Relaxed structures: ZrTi6Sb6

Films of ZrTi6Sb6 with (10-11) faces were cut to different thicknesses. Each has the bulk's composition, and bare surfaces. Indices refer to the conventional cell of the ordered crystal (P6/mmm). The in-plane lattice was held at the bulk's, and all atoms relaxed.

ZrTi6Sb6 (P6/mmm), relaxed in PBEsol:
{"group": "P6/mmm", "cell": {"a": 5.615, "c": 9.189}, "sites": [["Sb", "2c", "1/3", "2/3", 0], ["Sb", "2d", "1/3", "2/3", 0.5], ["Sb", "2e", 0, 0, 0.319], ["Ti", "6i", 0, 0.5, 0.2513], ["Zr", "1a", 0, 0, 0]]}

The (10-11) surface of ZrTi6Sb6 (P6/mmm), 4.3 Å film, relaxed in r2SCAN:
13
Lattice="5.6759 0 0 -2.838 10.5264 0 0 0 15.8655" pbc="T T F"
Sb 2.838 4.377 5.898
Ti 0 3.785 6.295
Sb 0 7.604 6.466
Sb 0 1.028 6.74
Zr 2.838 2.303 7.933
Ti -1.396 5.697 7.904
Ti 1.396 5.697 7.904
Ti -1.442 9.436 7.962
Ti 1.442 9.436 7.962
Sb 0 3.577 9.125
Sb 2.838 7.528 9.399
Ti 0 0.821 9.57
Sb 2.838 0.229 9.967

The (10-11) surface of ZrTi6Sb6 (P6/mmm), 4.3 Å film, relaxed in PBEsol:
13
Lattice="5.6154 0 0 -2.8077 10.396 0 0 0 15.8655" pbc="T T F"
Sb 2.808 4.455 6.043
Ti 0 4.032 6.384
Sb 0 7.306 6.452
Sb 0 1.176 6.714
Ti -1.418 9.34 7.735
Ti 1.418 9.34 7.735
Zr 2.808 2.274 7.933
Ti -1.389 5.605 8.13
Ti 1.389 5.605 8.13
Sb 0 3.373 9.151
Sb 2.808 7.639 9.414
Ti 0 0.517 9.482
Sb 2.808 0.094 9.823

The (10-11) surface of ZrTi6Sb6 (P6/mmm), 8.6 Å film, relaxed in r2SCAN:
26
Lattice="5.6759 0 0 -2.838 10.5264 0 0 0 20.1638" pbc="T T F"
Sb 0 1.513 6.445
Sb 2.838 4.676 6.504
Ti 0 4.405 6.791
Sb 0 7.173 6.867
Ti -1.336 9.785 7.043
Ti 1.336 9.785 7.043
Zr 2.838 2.264 8.101
Sb 2.838 7.897 8.435
Ti -1.405 5.49 8.883
Ti 1.405 5.49 8.883
Ti 0 0.186 9.118
Sb 0 3.043 9.354
Sb 0 10.196 9.444
Sb 0 7.239 10.72
Sb 2.838 3.866 10.81
Ti 2.838 6.723 11.046
Ti 1.433 1.419 11.281
Ti 4.243 1.419 11.281
Sb 2.838 9.538 11.729
Zr 0 4.645 12.063
Ti -1.336 7.651 13.121
Ti 1.336 7.651 13.121
Sb 0 10.262 13.297
Ti 2.838 2.504 13.373
Sb 0 2.233 13.66
Sb 2.838 5.396 13.719

The (10-11) surface of ZrTi6Sb6 (P6/mmm), 8.6 Å film, relaxed in PBEsol:
26
Lattice="5.6154 0 0 -2.8077 10.396 0 0 0 20.1638" pbc="T T F"
Sb 0 1.529 6.478
Sb 2.808 4.655 6.549
Ti 0 4.348 6.829
Sb 0 7.096 6.921
Ti -1.32 9.675 7.052
Ti 1.32 9.675 7.052
Zr 2.808 2.227 8.124
Sb 2.808 7.81 8.469
Ti -1.388 5.427 8.908
Ti 1.388 5.427 8.908
Ti 0 0.19 9.102
Sb 0 3.007 9.365
Sb 0 10.038 9.455
Sb 0 7.181 10.709
Sb 2.808 3.816 10.799
Ti 2.808 6.633 11.062
Ti 1.42 1.396 11.256
Ti 4.196 1.396 11.256
Sb 2.808 9.409 11.695
Zr 0 4.596 12.04
Ti -1.32 7.544 13.112
Ti 1.32 7.544 13.112
Sb 0 10.123 13.243
Ti 2.808 2.476 13.334
Sb 0 2.168 13.615
Sb 2.808 5.294 13.686

The (10-11) surface of ZrTi6Sb6 (P6/mmm), 12.9 Å film, relaxed in r2SCAN:
39
Lattice="5.6759 0 0 -2.838 10.5264 0 0 0 24.4621" pbc="T T F"
Sb 0 1.534 6.379
Sb 2.838 4.706 6.514
Ti 0 4.411 6.809
Sb 0 7.162 6.875
Ti -1.351 9.776 6.967
Ti 1.351 9.776 6.967
Zr 2.838 2.284 8.089
Sb 2.838 7.899 8.404
Ti -1.411 5.511 8.918
Ti 1.411 5.511 8.918
Ti 0 0.218 9.022
Sb 0 3.06 9.337
Sb 0 10.192 9.349
Sb 2.838 3.854 10.8
Sb 0 7.187 10.81
Ti 2.838 6.693 11.07
Ti 1.428 1.401 11.191
Ti 4.248 1.401 11.191
Sb 2.838 9.48 11.487
Zr 0 4.606 12.231
Sb 0 10.259 12.975
Ti -1.428 7.811 13.271
Ti 1.428 7.811 13.271
Ti 2.838 2.519 13.392
Sb 0 2.025 13.652
Sb 2.838 5.357 13.662
Sb 0 6.152 15.126
Sb 2.838 9.546 15.113
Ti 0 8.994 15.44
Ti 1.411 3.701 15.544
Ti 4.265 3.701 15.544
Sb 2.838 1.313 16.058
Zr 2.838 6.928 16.373
Ti -1.487 9.962 17.495
Ti 1.487 9.962 17.495
Sb 0 2.049 17.587
Ti 0 4.801 17.654
Sb 2.838 4.506 17.948
Sb 0 7.678 18.083

The (10-11) surface of ZrTi6Sb6 (P6/mmm), 12.9 Å film, relaxed in PBEsol:
39
Lattice="5.6154 0 0 -2.8077 10.396 0 0 0 24.4621" pbc="T T F"
Sb 0 1.546 6.439
Sb 2.808 4.673 6.584
Ti 0 4.35 6.865
Sb 0 7.085 6.948
Ti -1.331 9.67 7.007
Ti 1.331 9.67 7.007
Zr 2.808 2.233 8.137
Sb 2.808 7.808 8.456
Ti 0 0.218 9.038
Ti -1.393 5.445 8.962
Ti 1.393 5.445 8.962
Sb 0 3.023 9.369
Sb 0 10.02 9.398
Sb 2.808 3.806 10.815
Sb 0 7.138 10.813
Ti 2.808 6.606 11.092
Ti 1.413 1.383 11.196
Ti 4.203 1.383 11.196
Sb 2.808 9.361 11.49
Zr 0 4.549 12.231
Sb 0 10.132 12.972
Ti -1.413 7.715 13.266
Ti 1.413 7.715 13.266
Ti 2.808 2.492 13.37
Sb 0 1.96 13.649
Sb 2.808 5.292 13.648
Sb 0 6.074 15.093
Sb 2.808 9.474 15.064
Ti 0 8.88 15.424
Ti 1.393 3.653 15.5
Ti 4.222 3.653 15.5
Sb 2.808 1.289 16.006
Zr 2.808 6.865 16.325
Sb 0 2.012 17.514
Ti -1.477 9.824 17.455
Ti 1.477 9.824 17.455
Ti 0 4.747 17.598
Sb 2.808 4.425 17.878
Sb 0 7.551 18.023
